Relaxed structures: Fm-3m CaS(100) on P-43m Cu3TaSe4(100)

4 cells of CaS(100) on 2 of Cu3TaSe4(100), with [01-1] along [011]; the film is strained by −1.1% and −1.1% in the plane and +0.6% along its normal. The learned potential PET-MAD placed the film on the substrate, for up to three pairs of terminations. DFT then relaxed up to 6 Å on each side of the interface, with the rest of the substrate held and the rest of the film rigid, and the same atoms of each slab alone.

The interface (28 Ca, 24 Cu, 28 S, 32 Se and 8 Ta atoms), relaxed in r2SCAN+rVV10:
120
Lattice="5.6194 5.6194 0 -5.6194 5.6194 0 0 0 56" pbc="T T F"
Cu 2.8 2.812 7.493
Se 1.371 1.375 8.622
Se -1.388 4.231 8.585
Se 4.24 4.24 8.62
Se 1.387 7.006 8.581
Ta 2.807 8.429 9.918
Cu -0.005 2.867 10.019
Cu -2.756 5.614 10.015
Cu 2.743 5.622 10.017
Cu 0 8.363 10.016
Ta 2.806 2.809 10.068
Se 4.202 7.028 11.378
Se 1.407 9.823 11.381
Se 1.39 4.224 11.457
Se -1.399 7.009 11.454
Cu -2.81 2.81 12.816
Cu 2.81 2.81 12.816
Se 1.397 1.397 14.213
Se -1.397 4.222 14.213
Se 4.222 4.222 14.213
Se 1.397 7.017 14.213
Ta -2.81 2.81 15.625
Cu 0 2.81 15.625
Ta 2.81 2.81 15.625
Cu -2.81 5.619 15.625
Cu 2.81 5.619 15.625
Cu 0 8.429 15.625
Se -1.397 1.397 17.038
Se -4.222 4.222 17.038
Se 1.397 4.222 17.038
Se -1.397 7.017 17.038
Cu -2.81 2.81 18.435
Cu 2.81 2.81 18.435
Se 1.397 1.397 19.832
Se -1.397 4.222 19.832
Se 4.222 4.222 19.832
Se 1.397 7.017 19.832
Ta -2.81 2.81 21.245
Cu 0 2.81 21.245
Ta 2.81 2.81 21.245
Cu -2.81 5.619 21.245
Cu 2.81 5.619 21.245
Cu 0 8.429 21.245
Se -1.397 1.397 22.657
Se -4.222 4.222 22.657
Se 1.397 4.222 22.657
Se -1.397 7.017 22.657
Cu 2.787 8.406 24.027
Cu 2.828 2.828 24.075
Se -1.408 4.214 25.378
Se 1.376 6.999 25.418
Se 1.418 1.422 25.453
Se 4.223 4.228 25.497
Cu 0.005 2.866 26.812
Cu -2.755 5.629 26.81
Ta 2.801 8.425 26.795
Ta 2.808 2.813 26.924
Cu 2.769 5.627 26.863
Cu 0.003 8.394 26.861
Se -1.37 1.437 28.229
Se 1.369 4.244 28.25
Se -4.189 4.257 28.226
Se -1.379 6.994 28.249
Cu -2.304 3.324 29.39
S 1.178 1.191 31.383
S -1.634 3.999 31.358
Ca 1.226 4 31.364
S 3.991 4.004 31.412
S 1.194 6.826 31.372
Ca -1.633 6.859 31.363
Ca 4.003 6.742 31.469
Ca 1.11 9.636 31.468
Ca 1.178 1.192 34.212
S 1.157 3.997 34.219
Ca 3.972 3.986 34.236
S -1.636 6.79 34.219
Ca 1.168 6.801 34.206
Ca -1.642 3.991 34.257
S 3.982 6.808 34.255
S 1.175 9.615 34.254
S 1.169 1.182 37.08
S -1.64 3.991 37.08
Ca 1.169 3.991 37.08
S 3.979 3.992 37.08
Ca -1.64 6.801 37.08
S 1.169 6.801 37.08
Ca 3.979 6.801 37.08
Ca 1.169 9.611 37.08
Ca 1.169 1.182 39.94
Ca -1.64 3.991 39.94
S 1.169 3.991 39.94
Ca 3.979 3.992 39.94
S -1.64 6.801 39.94
Ca 1.169 6.801 39.94
S 3.979 6.801 39.94
S 1.169 9.611 39.94
S 1.169 1.182 42.8
S -1.64 3.991 42.8
Ca 1.169 3.991 42.8
S 3.979 3.992 42.8
Ca -1.64 6.801 42.8
S 1.169 6.801 42.8
Ca 3.979 6.801 42.8
Ca 1.169 9.611 42.8
S 1.171 3.992 45.632
S -1.639 6.801 45.632
S 3.981 6.801 45.632
S 1.171 9.611 45.632
Ca 1.172 1.181 45.667
Ca -1.638 3.991 45.667
Ca 3.982 3.991 45.667
Ca 1.172 6.801 45.667
Ca 1.174 3.99 48.437
Ca -1.636 6.8 48.437
Ca 3.983 6.8 48.437
Ca 1.174 9.61 48.437
S 1.174 1.182 48.52
S -1.636 3.992 48.52
S 3.983 3.992 48.52
S 1.174 6.801 48.52

The strained slab of Fm-3m CaS(100) alone (28 Ca and 28 S atoms), relaxed in r2SCAN+rVV10:
56
Lattice="5.6194 5.6194 0 -5.6194 5.6194 0 0 0 30.24" pbc="T T F"
S 1.164 1.184 6.538
S -1.646 3.994 6.538
S 3.974 3.994 6.538
S 1.164 6.803 6.538
Ca 1.164 3.994 6.632
Ca -1.646 6.804 6.632
Ca 3.974 6.803 6.632
Ca 1.164 9.613 6.632
Ca 1.163 1.184 9.4
Ca -1.647 3.994 9.4
S 1.163 3.994 9.422
Ca 3.973 3.994 9.4
S -1.647 6.804 9.422
Ca 1.163 6.804 9.4
S 3.973 6.804 9.422
S 1.163 9.614 9.422
S 1.162 1.185 12.261
S -1.648 3.995 12.261
Ca 1.162 3.994 12.261
S 3.972 3.994 12.261
Ca -1.648 6.804 12.261
S 1.162 6.804 12.261
Ca 3.972 6.804 12.261
Ca 1.162 9.614 12.261
Ca 1.162 1.185 15.121
Ca -1.648 3.995 15.121
S 1.162 3.994 15.121
Ca 3.972 3.994 15.121
S -1.648 6.804 15.121
Ca 1.162 6.804 15.121
S 3.972 6.804 15.121
S 1.162 9.614 15.121
S 1.162 1.185 17.981
S -1.648 3.995 17.981
Ca 1.162 3.994 17.981
S 3.972 3.994 17.981
Ca -1.648 6.804 17.981
S 1.162 6.804 17.981
Ca 3.972 6.804 17.981
Ca 1.162 9.614 17.981
Ca 1.165 1.184 20.848
Ca -1.645 3.994 20.848
S 1.164 3.995 20.813
Ca 3.974 3.994 20.848
S -1.646 6.804 20.813
Ca 1.165 6.804 20.848
S 3.973 6.804 20.813
S 1.164 9.614 20.813
Ca 1.166 3.993 23.618
Ca -1.643 6.803 23.618
Ca 3.976 6.803 23.618
Ca 1.166 9.613 23.618
S 1.166 1.185 23.7
S -1.644 3.995 23.7
S 3.976 3.995 23.7
S 1.166 6.804 23.7
